Relaxed surfaces of SiCo3Fe2 (P-3m1)

Miller indices refer to the conventional cell with roughly a = 4.0 Å, c = 4.9 Å. A slab's termination, or an adsorbate's site, needn't be the most stable one. Unless it was free, the lattice is the bulk crystal's, which may come from another functional.

A (01-12) slab with O added as an adsorbate (Co30Fe20OSi10, net moment 105.7 μB), relaxed in r2SCAN with the first 36 atoms held:
61
Lattice="7.9561 0 0 0 8.4479 0 0 0 22.1499" pbc="T T F"
Fe 1.989 2.843 5.807
Fe 5.967 2.843 5.807
Co 0 1.406 5.927
Co 3.978 1.406 5.927
Co 0 4.284 5.912
Co 3.978 4.284 5.912
Si 1.989 5.659 5.859
Si 5.967 5.659 5.859
Co 0 7.008 5.941
Co 3.978 7.008 5.941
Fe 1.989 8.428 5.851
Fe 5.967 8.428 5.851
Co 1.989 1.411 7.823
Co 5.967 1.411 7.823
Fe 0 2.815 7.813
Fe 3.978 2.815 7.813
Fe 0 5.638 7.843
Fe 3.978 5.638 7.843
Si 0 8.439 7.825
Si 3.978 8.439 7.825
Co 1.989 4.216 7.852
Co 5.967 4.216 7.852
Co 1.989 7.045 7.863
Co 5.967 7.045 7.863
Fe 1.989 0.018 9.803
Fe 5.967 0.018 9.803
Co 0 1.411 9.8
Co 3.978 1.411 9.8
Si 1.989 2.81 9.825
Si 5.967 2.81 9.825
Co 0 4.208 9.85
Co 3.978 4.208 9.85
Fe 1.989 5.602 9.847
Fe 5.967 5.602 9.847
Co 0 7.034 9.825
Co 3.978 7.034 9.825
Co 1.988 1.399 11.788
Co 5.967 1.41 11.79
Co 1.991 4.214 11.812
Co 5.966 4.213 11.848
Si 0.007 5.622 11.838
Si 3.972 5.622 11.84
Co 1.989 7.025 11.783
Co 5.967 7.018 11.781
Fe 3.985 8.432 11.793
Fe 7.949 8.432 11.794
Fe 0.009 2.818 11.851
Fe 3.97 2.817 11.852
Co 3.99 1.319 13.727
Co 7.944 1.322 13.728
Co 3.985 7.079 13.696
Co 7.949 7.076 13.698
Fe 5.968 2.782 13.825
Co 0.034 4.219 13.787
Co 3.931 4.221 13.792
Fe 5.969 5.64 13.788
Fe 1.989 5.755 13.839
Si 1.988 8.419 13.771
Si 5.968 8.41 13.782
Fe 1.988 2.646 13.878
O 2.061 4.212 14.885
